Relaxed structures from a DFT study of one CH4 molecule in hydrogenated amorphous silicon carbonitride (SiCN:H) with 21% H (modelled as Si46N32C26H28)

They can include metastable forms, forms that only their symmetry keeps from distorting, and reference structures, such as a clean host or a free molecule. Many lattices were held, and may come from another functional. Learned potentials proposed many of the starting structures, and made any amorphous part.

A cell of the film (26 C, 28 H, 32 N and 46 Si atoms), relaxed in r2SCAN+rVV10:
132
Lattice="11.2786 -0.0256 -0.1867 -0.0251 11.1966 0.0234 -0.1869 0.023 10.8884" pbc="T T T"
Si 1.879 2.654 0.234
N 7.505 2.949 0.169
Si 6.718 6.133 0.22
Si 3.603 5.717 0.277
H 0.109 6.133 0.26
Si 4.367 0.512 0.501
C 0.783 1.143 0.638
Si 0.414 4.716 0.585
H 2.38 8.009 0.592
H 6.715 2.705 0.758
Si 9.12 2.774 0.781
C 3.42 7.681 0.75
H 1.493 0.339 0.907
N 6.05 0.831 0.966
H 5.388 4.204 0.976
C 2.293 4.427 1.028
N 7.642 10.008 0.983
C 5.265 5.294 1.092
Si 6.927 8.456 1.08
N 10.311 4.011 1.339
N 7.794 6.956 1.435
H 10.597 10.289 1.418
Si 10.717 0.561 1.642
H 3.54 11.188 1.63
C 8.94 1.285 1.991
Si 7.353 0.21 2.059
H 2.562 1.339 2.293
N 5.748 8.625 2.309
Si 4.059 8.229 2.459
Si 2.68 3.94 2.771
C 2.781 2.091 3.039
Si 10.485 4.495 3.009
Si 5.252 5.482 2.962
Si 8.166 6.445 3.069
H 9.449 9.06 3.309
N 7.016 5.132 3.39
N 9.898 6.111 3.362
C -0.002 1.038 3.508
H 3.71 1.831 3.544
N 4.242 6.89 3.499
N 3.383 9.557 3.476
Si 9.6 1.777 3.695
C 1.019 4.168 3.687
N 4.135 4.36 3.652
Si 6.577 8.86 3.836
C 6.782 10.77 3.79
N 9.347 3.492 3.883
Si 1.233 2.269 4.026
C 10.066 9.039 4.219
Si 4.766 10.407 4.37
H 7.044 2.807 4.546
Si 10.632 7.242 4.53
C 7.668 7.544 4.497
Si 10.801 10.761 4.545
Si 7.811 4.054 4.559
H 5.26 2.725 5.047
N 0.951 6.898 5.133
Si 2.562 9.616 5.103
C 9.445 0.726 5.224
Si 1.244 5.187 5.215
Si 4.348 7.401 5.16
C 5.408 8.902 5.188
Si 7.739 0.044 5.403
H 5.923 1.169 5.366
H 10.614 3.788 5.38
Si 4.259 4.641 5.38
Si 8.861 8.465 5.622
C 3.676 11.15 5.611
N 1.452 2.138 5.721
N 5.24 6.009 5.717
C 0.978 10.43 5.741
C 4.887 3.088 6.008
Si 6.887 6.44 5.95
Si 2.094 0.636 6.141
N 6.614 1.095 6.108
H 3.935 2.551 6.121
N 2.762 5.05 6.071
C -0.094 4.476 6.234
N 9.871 7.117 6.177
C 2.995 8.141 6.184
C 7.964 4.966 6.258
C 7.948 9.813 6.598
Si 9.785 5.421 6.748
Si 6.269 9.076 6.746
Si 1.437 7.456 6.811
Si 9.843 1.044 7.031
Si 0.81 3.067 7.005
H 3.588 8.552 7.013
Si 5.943 2.215 7.233
N 6.739 7.52 7.324
Si 4.05 11.033 7.416
H 8.506 1.262 7.571
Si 0.647 10.275 7.627
N 10.858 2.235 7.676
N 5.159 9.795 7.791
Si 2.676 5.006 7.858
N 1.403 6.15 7.949
N 0.692 8.603 7.879
N 10.279 10.771 7.894
C 2.226 0.204 7.979
Si 7.859 4.483 8.141
C 4.711 1.353 8.239
C 2.216 3.285 8.164
N 7.131 2.917 8.271
Si 8.628 10.213 8.315
N 9.582 4.643 8.352
H -0.094 8.227 8.408
H 5.45 9.964 8.745
Si 3.018 1.741 8.793
H 1.149 6.484 8.875
Si 10.375 3.229 9.005
H 6.102 5.692 9.005
H 4.391 6.372 8.972
Si 7.217 7.52 8.97
H 5.22 0.952 9.11
H 1.676 3.616 9.063
H 3.518 8.399 9.098
N 8.556 8.674 9.13
C 3.831 5.474 9.262
N 7.526 0.214 9.391
H 4.551 4.643 9.35
C 7.15 5.693 9.368
Si 7.72 2.001 9.618
N 9.367 2.331 10.018
H 8.885 8.736 10.098
N 0.439 3.635 10.187
Si 4.304 8.6 10.33
C 6.007 7.868 10.393
H 0.296 0.924 10.49
N 4.741 10.318 10.496
N 3.137 1.782 10.554
Si 6.45 10.839 10.703

A cell of the film with one added CH4 (27 C, 32 H, 32 N and 46 Si atoms), relaxed in r2SCAN+rVV10:
137
Lattice="10.6766 -0.1583 -0.1676 -0.1569 11.6929 0.0446 -0.16 0.0459 11.3852" pbc="T T T"
Si 6.571 5.177 0.196
H 1.85 7.648 0.212
Si 3.736 9.565 0.198
C 6.692 11.182 0.197
H 2.193 1.457 0.252
C 3.668 11.359 0.328
H 1.201 4.725 0.427
H 7.448 0.373 0.453
Si 4.702 3 0.514
N 5.632 6.674 0.466
H 1.41 11.115 0.797
H 10.505 6.992 1.272
C 9.463 7.337 1.274
H 6.992 3.104 1.358
C 6.171 3.836 1.373
Si 9.347 9.151 1.444
N 4.895 9.089 1.548
H 9.836 0.632 1.694
N 3.873 2.133 1.771
Si 6.152 10.332 1.82
Si 3.955 0.408 2.029
H 8.906 6.696 1.955
Si 4.992 7.393 1.961
H 2.61 8.039 1.978
Si 1.026 11.179 2.204
H 2.62 6.329 2.313
H 0.487 1.861 2.402
H 5.958 4.084 2.416
C 7.75 9.538 2.394
C 0.038 0.868 2.514
H 9.003 4.046 2.546
C 3.144 7.266 2.54
N 0.086 9.744 2.458
H 6.26 0.866 2.627
H 3.919 2.655 2.652
H 6.933 6.071 2.703
C 5.639 0.021 2.981
H 3.853 4.82 3
H 8.065 10.351 3.083
N 2.517 11.507 3.142
C 6.281 6.745 3.274
C 9.121 4.302 3.603
H 9.424 5.347 3.693
Si 7.386 8.271 3.715
H 1.435 4.346 3.789
Si 10.398 8.975 3.85
H 9.899 3.674 4.042
N 3.933 4.845 4.014
Si 10.257 0.409 4.093
H 8.547 1.932 4.089
H 8.176 4.154 4.136
H 0.954 8.386 4.223
N 9.058 7.885 4.259
N 8.677 0.97 4.404
Si 2.93 7.686 4.377
H 1.421 1.984 4.671
Si 5.231 5.855 4.67
N 9.996 10.405 4.676
H 6.232 1.997 4.794
Si 2.344 4.942 4.803
Si 2.958 11.19 4.819
N 6.46 9.136 4.904
Si 5.86 0.568 4.975
C 3.282 9.394 5.093
N 0.655 1.614 5.234
N 1.799 6.588 5.194
N 4.381 7.207 5.168
H 7.53 6.558 5.603
Si 4.916 8.73 5.596
N 4.255 0.506 5.71
Si 8.773 7.29 5.871
N 1.747 11.151 6.009
Si 8.628 0.854 6.13
H 9.417 3.024 6.138
H 2.1 2.99 6.194
Si 9.981 9.863 6.349
C 7.069 -0.079 6.446
C 2.487 3.992 6.359
C 5.558 5.243 6.421
Si 7.002 9.715 6.469
H 6.512 4.719 6.586
N 9.951 6.282 6.643
Si 0.867 7.084 6.583
N 0.643 8.816 6.596
Si 2.162 9.621 6.579
Si 1.039 0.709 6.668
N 8.792 2.48 6.733
C 8.55 8.848 6.94
C 10.058 -0.113 6.956
Si 4.285 3.986 7.051
H 7.697 6.015 7.309
C 5.547 8.844 7.347
Si 4.123 1.008 7.498
N 4.962 2.502 7.672
Si 5.575 6.872 7.72
Si 2.053 4.739 8.058
C 2.188 1.015 8.18
C 7.339 6.527 8.199
Si 6.952 0.33 8.304
C 1.45 6.481 8.254
C 2.783 9.54 8.327
Si 8.921 2.727 8.441
Si 10.236 6.001 8.407
N 3.644 4.575 8.48
Si 8.241 8.057 8.618
Si 4.597 9.812 8.618
Si 9.843 -0.076 8.752
N 9.127 4.455 8.77
C 5.016 11.616 8.781
N 7.364 1.971 8.886
N 10.13 1.606 9.11
Si 1.938 11.031 9.103
N 8.078 11.073 9.139
Si 2.61 7.769 9.205
Si 5.846 2.71 9.268
N 1.258 3.855 9.29
C 4.421 6.929 9.258
Si 1.144 2.142 9.407
Si 7.65 5.166 9.369
C 9.803 7.492 9.527
N 0.316 10.687 9.508
Si 4.383 5.161 9.825
C 6.057 4.418 9.855
C 7.293 8.405 10.242
N 4.699 9.338 10.305
Si 0.06 9.201 10.425
Si 5.544 7.852 10.465
Si 5.112 0.231 10.648
N 5.083 1.972 10.645
Si 7.758 10.172 10.595
C 1.911 8.532 10.917
N 1.632 2.211 11.043
Si 1.892 3.901 10.961
N 7.96 5.652 10.999
Si 8.617 7.212 10.979
N 3.561 4.349 11.183
N 9.392 9.814 11.241

A cell of the film with one added CH4 (27 C, 32 H, 32 N and 46 Si atoms), relaxed in r2SCAN+rVV10:
137
Lattice="10.6766 -0.1583 -0.1676 -0.1569 11.6929 0.0446 -0.16 0.0459 11.3852" pbc="T T T"
H 8.436 2.334 0.143
H 2.246 1.43 0.202
H 9.365 3.847 0.235
Si 6.551 5.19 0.187
H 1.85 7.653 0.21
Si 3.737 9.57 0.193
C 6.697 11.181 0.195
C 3.674 11.365 0.32
H 10.192 2.279 0.375
H 1.209 4.696 0.435
H 7.451 0.368 0.463
Si 4.704 3.004 0.513
N 5.614 6.686 0.456
C 9.289 2.832 0.617
H 1.43 11.065 0.803
H 10.504 6.988 1.244
C 9.459 7.324 1.26
C 6.126 3.883 1.394
Si 9.352 9.137 1.444
H 6.945 3.164 1.492
N 4.891 9.095 1.547
H 9.865 0.559 1.721
H 9.145 2.867 1.7
N 3.875 2.132 1.768
Si 6.157 10.329 1.816
H 8.915 6.675 1.945
Si 3.967 0.408 2.024
Si 4.981 7.398 1.956
H 2.602 8.053 1.984
Si 1.054 11.131 2.211
H 2.605 6.342 2.306
H 0.514 1.8 2.409
H 5.829 4.196 2.397
C 7.754 9.529 2.39
C 0.071 0.807 2.53
C 3.134 7.274 2.54
N 0.1 9.703 2.458
H 6.281 0.865 2.619
H 3.918 2.656 2.647
H 6.922 6.071 2.691
C 5.652 0.025 2.974
H 3.818 4.829 2.994
H 8.068 10.34 3.082
N 2.544 11.483 3.137
C 6.27 6.74 3.266
Si 7.383 8.261 3.709
H 1.379 4.355 3.811
Si 10.395 8.953 3.851
N 3.904 4.847 4.008
Si 10.273 0.386 4.098
H 8.59 1.944 4.085
H 0.953 8.379 4.247
N 9.054 7.865 4.25
N 8.696 0.976 4.392
Si 2.926 7.684 4.379
H 1.426 1.976 4.667
Si 5.216 5.846 4.661
N 9.988 10.387 4.674
H 6.233 2 4.789
Si 2.32 4.942 4.806
Si 2.969 11.181 4.818
N 6.458 9.133 4.896
Si 5.865 0.57 4.966
C 3.282 9.387 5.096
N 0.662 1.607 5.232
N 1.798 6.59 5.203
N 4.38 7.204 5.165
H 7.525 6.547 5.595
Si 4.916 8.726 5.591
N 4.262 0.501 5.705
Si 8.769 7.279 5.863
N 1.749 11.145 5.999
Si 8.637 0.857 6.119
H 9.459 3.007 6.129
H 2.08 2.99 6.195
Si 9.979 9.854 6.348
C 7.077 -0.078 6.433
C 2.475 3.989 6.359
C 5.549 5.235 6.411
Si 7.002 9.714 6.458
H 6.503 4.711 6.575
N 9.948 6.279 6.641
Si 0.863 7.085 6.587
N 0.641 8.815 6.606
Si 2.161 9.618 6.578
Si 1.045 0.702 6.662
N 8.802 2.487 6.715
C 10.062 -0.118 6.947
C 8.546 8.843 6.928
Si 4.275 3.983 7.045
H 7.688 6.019 7.293
C 5.547 8.848 7.34
Si 4.128 1.005 7.492
N 4.956 2.502 7.669
Si 5.567 6.872 7.707
Si 2.045 4.742 8.056
C 2.196 1.011 8.169
C 7.331 6.531 8.182
Si 6.958 0.333 8.292
C 1.445 6.482 8.257
C 2.784 9.543 8.325
Si 8.925 2.734 8.425
Si 10.23 6.004 8.406
N 3.638 4.58 8.472
Si 8.234 8.061 8.607
Si 4.599 9.816 8.613
Si 9.849 -0.072 8.742
N 9.12 4.461 8.77
C 5.024 11.619 8.776
N 7.366 1.977 8.863
N 10.139 1.611 9.084
Si 1.94 11.032 9.1
N 8.085 11.082 9.136
C 4.419 6.932 9.249
Si 2.608 7.77 9.202
Si 5.848 2.71 9.26
N 1.254 3.855 9.288
Si 1.154 2.14 9.386
Si 7.636 5.175 9.353
C 9.797 7.499 9.519
N 0.318 10.693 9.508
C 6.052 4.417 9.845
Si 4.379 5.162 9.816
C 7.288 8.42 10.227
N 4.696 9.343 10.299
Si 0.06 9.204 10.42
Si 5.541 7.859 10.454
Si 5.122 0.233 10.645
N 5.102 1.976 10.65
Si 7.762 10.179 10.59
C 1.911 8.534 10.912
N 1.653 2.192 11.021
Si 1.899 3.888 10.954
N 7.922 5.69 10.972
Si 8.605 7.232 10.966
N 3.561 4.346 11.171
N 9.393 9.809 11.242

A cell of the film with one added CH4 (27 C, 32 H, 32 N and 46 Si atoms), relaxed in r2SCAN+rVV10:
137
Lattice="10.6766 -0.1583 -0.1676 -0.1569 11.6929 0.0446 -0.16 0.0459 11.3852" pbc="T T T"
Si 6.427 5.129 0.222
H 1.707 7.601 0.238
Si 3.593 9.517 0.224
C 6.549 11.135 0.223
H 2.044 1.413 0.283
C 3.526 11.312 0.354
H 7.305 0.325 0.479
Si 4.559 2.952 0.541
H 1.058 4.682 0.451
N 5.488 6.626 0.492
H 1.267 11.065 0.823
H 10.361 6.942 1.3
C 9.319 7.289 1.3
H 6.847 3.059 1.395
C 6.026 3.79 1.401
Si 9.204 9.103 1.471
N 4.751 9.042 1.575
H 9.692 0.579 1.719
N 3.729 2.085 1.798
Si 6.009 10.284 1.846
H 8.76 6.649 1.979
Si 4.848 7.345 1.988
H 2.467 7.992 2.004
Si 3.812 0.36 2.055
Si 0.884 11.131 2.23
H 2.475 6.283 2.34
C 10.57 0.66 2.371
H 0.341 1.812 2.425
H 5.807 4.043 2.441
C 7.607 9.49 2.42
H 8.936 4.003 2.543
N -0.057 9.695 2.484
C 3 7.219 2.567
H 6.117 0.819 2.653
H 3.774 2.607 2.679
H 6.789 6.024 2.729
C 5.496 -0.026 3.007
H 3.71 4.774 3.026
H 7.921 10.304 3.109
N 2.374 11.459 3.168
C 6.137 6.697 3.3
C 9.009 4.249 3.606
H 9.326 5.288 3.718
Si 7.243 8.224 3.742
H 1.291 4.298 3.816
Si 10.255 8.927 3.876
N 3.79 4.798 4.041
Si 10.114 0.361 4.119
H 8.402 1.882 4.112
H 9.756 3.604 4.076
H 8.037 4.114 4.092
N 8.915 7.837 4.286
H 0.812 8.339 4.25
N 8.534 0.922 4.43
Si 2.786 7.639 4.404
H 1.279 1.935 4.697
Si 5.087 5.807 4.697
N 9.853 10.358 4.702
H 6.088 1.95 4.82
Si 2.2 4.894 4.829
Si 2.815 11.143 4.845
N 6.317 9.089 4.931
Si 5.716 0.52 5.001
C 3.139 9.347 5.12
N 1.656 6.54 5.22
N 4.237 7.16 5.195
N 0.513 1.566 5.259
H 7.387 6.51 5.629
Si 4.773 8.683 5.622
N 4.112 0.459 5.736
Si 8.631 7.243 5.897
N 1.604 11.104 6.036
Si 8.485 0.808 6.155
H 1.957 2.942 6.221
H 9.259 2.987 6.16
C 2.344 3.945 6.385
C 5.415 5.195 6.448
Si 9.838 9.815 6.375
Si 6.859 9.668 6.496
C 6.769 11.566 6.516
H 6.369 4.672 6.613
Si 0.724 7.037 6.609
N 0.5 8.769 6.623
Si 2.019 9.574 6.606
Si 0.896 0.662 6.694
N 9.808 6.234 6.668
N 8.647 2.433 6.759
C 8.406 8.801 6.965
C 9.757 11.533 7.026
Si 4.142 3.939 7.078
H 7.553 5.968 7.335
C 5.404 8.797 7.373
Si 3.98 0.961 7.525
N 4.819 2.454 7.698
Si 5.431 6.824 7.746
Si 1.909 4.692 8.084
C 2.045 0.968 8.207
C 7.195 6.479 8.225
Si 6.809 0.283 8.33
C 1.307 6.434 8.28
Si 10.093 5.954 8.433
C 2.639 9.493 8.353
Si 8.777 2.68 8.467
N 3.5 4.528 8.507
Si 8.098 8.01 8.645
Si 4.454 9.764 8.645
N 8.983 4.407 8.796
C 4.872 11.569 8.807
Si 9.543 11.569 8.822
N 7.22 1.923 8.913
N 9.986 1.558 9.135
Si 1.795 10.985 9.131
Si 2.466 7.721 9.231
N 7.935 11.025 9.166
Si 5.702 2.662 9.294
N 1.114 3.809 9.316
C 4.278 6.882 9.284
Si 1 2.095 9.433
Si 7.506 5.118 9.395
N 0.172 10.64 9.534
C 9.66 7.444 9.553
C 5.914 4.37 9.881
Si 4.24 5.114 9.852
C 7.15 8.357 10.268
N 4.556 9.291 10.331
Si 5.401 7.804 10.491
Si -0.083 9.154 10.451
Si 7.615 10.125 10.621
Si 4.969 0.183 10.675
N 4.94 1.925 10.672
C 1.768 8.484 10.943
Si 1.748 3.856 10.986
N 7.816 5.605 11.024
Si 8.474 7.164 11.005
N 1.487 2.166 11.07
N 3.417 4.302 11.209
N 9.248 9.766 11.267

A cell of the film with one added CH4 (27 C, 32 H, 32 N and 46 Si atoms), relaxed in r2SCAN+rVV10:
137
Lattice="10.6766 -0.1583 -0.1676 -0.1569 11.6929 0.0446 -0.16 0.0459 11.3852" pbc="T T T"
H 2.266 1.561 0.242
Si 6.595 5.172 0.19
H 1.922 7.635 0.215
Si 3.798 9.535 0.173
C 6.751 11.184 0.192
C 3.695 11.321 0.248
H 7.506 0.377 0.443
H 1.239 4.809 0.374
Si 4.723 2.989 0.451
N 5.658 6.669 0.473
H 1.454 11.128 0.81
C 9.523 7.323 1.292
H 6.994 3.11 1.415
C 6.168 3.833 1.362
H -0.106 7.158 1.443
N 4.964 9.106 1.523
Si 9.399 9.139 1.459
N 3.797 2.051 1.558
H 9.879 0.638 1.725
Si 6.22 10.334 1.803
Si 3.979 0.361 1.961
H 8.989 6.679 1.989
Si 5.019 7.423 1.964
H 2.683 8.243 2.043
H 3.322 2.616 2.249
Si 1.067 11.184 2.216
H 2.58 6.51 2.282
H 0.529 1.87 2.416
H 5.928 4.154 2.377
C 7.804 9.543 2.399
C 0.086 0.876 2.537
N 0.126 9.753 2.478
H 6.295 0.869 2.636
C 3.163 7.398 2.551
H 6.947 6.101 2.729
C 5.682 -0.001 2.943
H 3.813 4.868 3.012
H 8.121 10.367 3.074
N 2.572 11.506 3.135
C 6.301 6.789 3.289
H 4.863 3.176 3.523
Si 7.426 8.298 3.733
H 1.373 4.429 3.842
H 4.343 1.575 3.946
Si 10.43 8.998 3.872
H 3.169 2.868 4.024
N 3.826 5.184 3.974
Si 10.31 0.423 4.119
H 8.596 1.951 4.128
C 4.217 2.613 4.173
N 9.095 7.897 4.274
H 0.99 8.449 4.287
N 8.73 0.984 4.426
Si 2.986 7.715 4.408
H 1.46 2.005 4.701
Si 5.237 5.933 4.679
N 10.02 10.424 4.699
Si 2.304 5.059 4.825
Si 3.017 11.177 4.828
H 6.384 1.857 4.862
N 6.508 9.173 4.925
Si 5.97 0.452 5.042
C 3.318 9.41 5.116
H 4.496 2.781 5.203
N 1.805 6.68 5.228
N 0.696 1.637 5.265
N 4.417 7.259 5.262
H 7.575 6.561 5.614
Si 4.96 8.787 5.634
N 4.374 0.349 5.8
Si 8.822 7.292 5.883
N 1.792 11.179 6.002
H 9.501 3.012 6.142
Si 8.698 0.858 6.155
H 2.075 3.073 6.191
C 2.498 4.062 6.352
C 5.593 5.236 6.399
Si 10.027 9.88 6.375
H 6.548 4.709 6.546
Si 7.073 9.702 6.504
C 7.013 11.581 6.531
Si 0.899 7.143 6.627
Si 2.212 9.661 6.61
Si 1.099 0.722 6.693
N 8.848 2.495 6.732
N 10.002 6.297 6.663
N 0.688 8.865 6.655
C 10.122 -0.102 6.983
Si 4.306 4.001 7.047
C 8.61 8.84 6.961
H 7.744 6.006 7.316
C 5.614 8.854 7.37
Si 4.194 0.982 7.523
N 4.996 2.506 7.658
Si 5.618 6.877 7.711
Si 2.087 4.783 8.047
C 2.251 1.024 8.204
C 7.38 6.524 8.2
Si 7.029 0.322 8.325
C 1.5 6.518 8.274
Si 8.972 2.738 8.44
Si 10.286 6.003 8.427
C 2.845 9.572 8.35
N 3.673 4.579 8.477
Si 8.295 8.046 8.635
Si 4.662 9.817 8.624
Si 9.913 -0.071 8.777
N 9.169 4.462 8.782
C 5.095 11.614 8.793
N 7.419 1.975 8.875
N 10.176 1.619 9.106
Si 5.897 2.71 9.242
Si 2.666 7.787 9.208
Si 2.02 11.06 9.187
N 8.151 11.074 9.166
N 1.276 3.886 9.258
C 4.472 6.93 9.251
Si 1.184 2.169 9.395
Si 7.689 5.168 9.374
C 9.854 7.484 9.55
N 0.382 10.701 9.547
C 6.093 4.416 9.844
Si 4.424 5.167 9.812
C 7.35 8.395 10.259
N 4.769 9.322 10.295
Si 0.117 9.202 10.439
Si 5.602 7.838 10.463
Si 5.178 0.22 10.633
N 5.149 1.962 10.617
Si 7.819 10.163 10.606
Si 1.906 3.946 10.924
C 1.975 8.522 10.921
N 1.611 2.263 11.044
N 7.988 5.649 11.008
Si 8.667 7.202 11
N 3.586 4.353 11.159
N 9.446 9.799 11.258

A cell of the film with one added CH4 (27 C, 32 H, 32 N and 46 Si atoms), relaxed in r2SCAN+rVV10:
137
Lattice="11.1336 0.1343 0.0898 0.134 11.1444 -0.0813 0.0886 -0.0813 11.3627" pbc="T T T"
H 3.162 3.062 0.055
C 9.509 6.226 0.149
H 4.331 6.588 0.235
H 1.142 1.542 0.291
H 10.21 5.422 0.391
Si 7.745 5.878 0.419
H 8.549 1.415 0.517
C 10.94 10.08 0.489
C 4.795 10.602 0.48
Si 1.546 10.287 0.614
H 1.746 4.408 0.762
N 6.974 7.397 0.845
C 1.631 0.911 1.044
Si 3.494 1.015 1.005
Si 6.238 3.465 1.024
C 9.685 7.508 1.011
C 8.224 10.197 1.041
Si 6.655 11.135 1.124
Si 4.093 8.829 1.263
N 7.587 4.501 1.488
N 6.413 1.8 1.563
Si 8.009 8.492 1.638
Si 9.831 10.551 1.84
H 4.951 5.319 1.865
H 1.051 6.233 1.952
C 2.448 9.395 2.006
H 3.956 3.913 2.163
C 4.992 4.269 2.204
N 10.248 0.928 2.585
Si 10.113 7.218 2.687
N 6.305 10.834 2.727
Si 0.909 1.217 2.751
C 3.761 1.253 2.818
N 0.501 6.324 2.805
N 4.81 8.206 2.753
Si 5.547 1.224 3.002
Si 8.412 4.586 3.085
N 10.452 9.07 3.132
N 1.651 2.964 3.229
N 9.875 3.718 3.192
Si 3.234 10.68 3.33
N 8.824 6.248 3.397
Si 1.119 9.244 3.399
Si 5.863 9.428 3.47
C 7.539 8.636 3.631
Si 9.671 2.039 3.714
C 1.467 10.967 3.891
Si 5.527 4.527 4.044
Si 3.088 2.466 4.13
Si 0.307 3.729 4.099
N 3.018 6.125 4.082
H 10.067 9.29 4.063
H 8.143 9.439 4.067
Si 4.325 7.261 4.182
Si 1.366 6.524 4.261
Si 7.596 6.979 4.43
C 5.839 6.306 4.493
C 4.519 10.173 4.533
N 5.75 1.527 4.643
C 7.246 3.945 4.564
N 11.029 2.314 4.777
N 1.274 8.183 4.768
N 8.659 1.426 5.021
C 4.21 3.765 5.209
Si 7.142 2.195 5.308
C 0.93 5.11 5.434
Si 4.516 0.624 5.507
N 2.901 1.389 5.517
Si 2.906 5.03 5.475
H 5.788 6.149 5.586
Si 1.467 0.346 5.714
H 10.05 4.372 6.037
N 8.198 6.457 6.011
C 3.898 7.926 6.037
Si 9.996 2.001 6.084
H 6.415 8.884 6.116
Si 4.994 9.372 6.118
Si 7.788 4.752 6.247
Si 2.131 8.504 6.286
C 9.37 3.723 6.604
N 11.171 0.899 6.735
H 4.201 7.112 6.702
N 2.239 10.19 6.656
H 3.154 5.591 6.824
H 7.849 7.005 6.801
H 10.136 9.374 6.929
N 6.483 2.16 6.951
Si 5.283 3.451 7.023
C 5.021 11.007 7.037
Si 0.552 5.812 7.401
N 6.45 4.694 7.476
H 8.825 11.191 7.483
C 1.062 7.672 7.629
Si 6.309 0.726 7.945
Si 3.34 10.851 7.879
H 2.434 2.042 8.059
H 1.581 4.987 8.092
Si 10.803 9.085 8.233
Si 0.356 0.846 8.321
C 8.034 0.238 8.428
Si 9.777 3.865 8.355
N 4.379 3.138 8.467
N 10.27 5.53 8.538
H 1.723 7.566 8.512
C 2.16 1.133 8.598
H 3.554 3.724 8.596
N 10.446 2.311 8.822
N 3.93 9.785 9.097
N 11.115 10.649 9.066
N 8.332 3.515 9.218
Si 6.917 4.487 9.262
Si 8.813 1.851 9.403
C 9.61 8.339 9.48
N 5.636 0.862 9.582
Si 9.257 6.524 9.637
Si 8.333 9.838 9.642
H 2.369 1.317 9.656
H 3.224 9.384 9.71
C 7.345 6.121 9.93
N 6.671 9.24 9.933
Si 4.968 2.409 9.968
Si 5.278 10.38 10.051
H 1.374 3.933 10.442
H 3.767 7.598 10.376
Si 10.106 10.879 10.546
N 6.054 3.595 10.6
Si 6.348 7.624 10.631
H 0.812 7.547 10.698
H 2.28 9.774 10.737
H 2.873 4.869 10.762
H 1.285 5.613 11
C 9.368 1.437 11.085
C 1.845 4.681 11.087
Si 10.661 8.363 11.14
N 3.838 2.177 11.212
C 4.513 7.519 11.175
H 10.08 2.219 11.36

A cell of the film with one added CH4 (27 C, 32 H, 32 N and 46 Si atoms), relaxed in r2SCAN+rVV10:
137
Lattice="11.1336 0.1343 0.0898 0.134 11.1444 -0.0813 0.0886 -0.0813 11.3627" pbc="T T T"
C 9.159 1.811 0.126
H 3.044 3.242 0.132
Si 10.972 8.323 0.105
H 1.226 7.672 0.237
H 9.996 2.51 0.261
C 9.535 6.178 0.291
H 4.291 6.612 0.267
C 10.839 10.178 0.265
H 0.995 1.7 0.446
Si 7.74 5.942 0.424
C 4.614 10.683 0.448
Si 1.434 10.43 0.605
C 8.009 10.401 0.622
H 10.152 5.361 0.685
H 8.353 2.212 0.75
N 6.994 7.502 0.78
Si 3.351 1.139 1.032
Si 6.13 3.548 0.998
Si 6.289 0.113 1.082
Si 9.49 0.235 1.053
C 9.705 7.524 1.069
C 1.489 1.027 1.159
Si 3.981 8.873 1.219
N 6.272 1.877 1.52
N 7.495 4.556 1.478
Si 8.059 8.622 1.492
H 4.865 5.388 1.913
H 1.006 6.039 2.018
C 2.353 9.451 1.972
H 3.885 3.969 2.209
C 4.92 4.327 2.208
N 10.11 0.895 2.555
N 6.308 10.873 2.618
N 4.757 8.239 2.682
C 3.728 1.278 2.834
Si 10.123 7.189 2.771
Si 0.76 1.233 2.914
N 0.456 6.121 2.875
Si 5.513 1.244 2.999
N 9.82 3.752 3.142
Si 8.353 4.612 3.061
H 9.9 9.554 3.16
N 1.711 3.049 3.27
N 10.555 8.794 3.32
Si 3.181 10.695 3.3
N 8.785 6.245 3.367
Si 1.053 9.209 3.447
Si 5.845 9.458 3.356
C 7.56 8.71 3.458
Si 9.553 2.069 3.619
H 8.125 9.52 3.924
C 1.429 10.939 3.924
Si 0.31 3.785 4.012
Si 5.533 4.545 4.035
N 3.059 6.082 4.051
Si 4.344 7.258 4.108
Si 3.092 2.481 4.159
Si 1.405 6.472 4.271
C 5.872 6.333 4.407
Si 7.602 7.037 4.35
C 4.529 10.192 4.475
N 5.775 1.496 4.639
N 11.013 2.27 4.558
C 7.24 3.948 4.566
N 1.436 8.124 4.746
N 8.651 1.49 5.016
C 4.264 3.761 5.23
Si 7.125 2.213 5.329
Si 4.542 0.608 5.508
N 2.932 1.373 5.543
Si 2.961 5.011 5.455
C 0.987 5.053 5.459
H 5.828 6.211 5.503
H 8.975 9.108 5.618
Si 1.529 0.296 5.72
H 6.492 8.89 5.92
H 7.912 10.508 5.927
Si 10.057 2.022 5.966
N 8.196 6.483 5.95
C 4.056 7.898 5.953
Si 5.088 9.365 6.024
H 10.159 4.393 6.135
Si 7.834 4.774 6.226
Si 2.319 8.411 6.208
C 8.676 9.856 6.347
N 0.127 0.891 6.593
C 9.452 3.699 6.612
H 4.37 7.086 6.614
N 2.271 10.105 6.608
H 9.56 10.437 6.596
H 3.223 5.609 6.783
H 7.911 7.031 6.764
N 6.447 2.165 6.972
Si 5.287 3.496 7.028
H 10.33 8.37 6.988
C 5.064 10.947 7.037
H 8.292 9.348 7.236
Si 0.782 5.601 7.398
N 6.517 4.694 7.486
C 1.508 7.389 7.575
Si 3.332 10.776 7.84
Si 6.211 0.813 8.056
H 1.736 4.67 8.07
Si 11.218 8.602 8.137
H 8.612 0.176 8.2
H 2.357 1.97 8.192
Si 0.316 0.711 8.28
N 4.303 3.236 8.431
Si 9.843 3.758 8.389
H 2.244 7.306 8.392
H 3.444 3.783 8.461
C 2.116 0.998 8.632
N 10.476 5.387 8.592
N 11.167 10.325 8.642
C 7.848 0.51 8.913
N 10.393 2.126 8.936
N 3.812 9.67 9.058
N 8.42 3.577 9.331
Si 6.985 4.531 9.268
N 5.317 0.912 9.577
H 3.048 9.334 9.643
H 2.306 1.091 9.706
Si 8.825 1.932 9.72
C 10.447 8.012 9.707
Si 9.562 6.412 9.768
C 7.435 6.176 9.924
N 6.489 9.276 9.877
Si 10.172 9.831 9.939
Si 4.809 2.518 9.966
Si 5.063 10.388 10.03
Si 7.967 10.213 10.068
H 3.742 7.551 10.344
N 6.017 3.628 10.556
Si 6.314 7.647 10.584
H 2.275 10.037 10.747
N 3.685 2.341 11.242
C 4.474 7.521 11.157
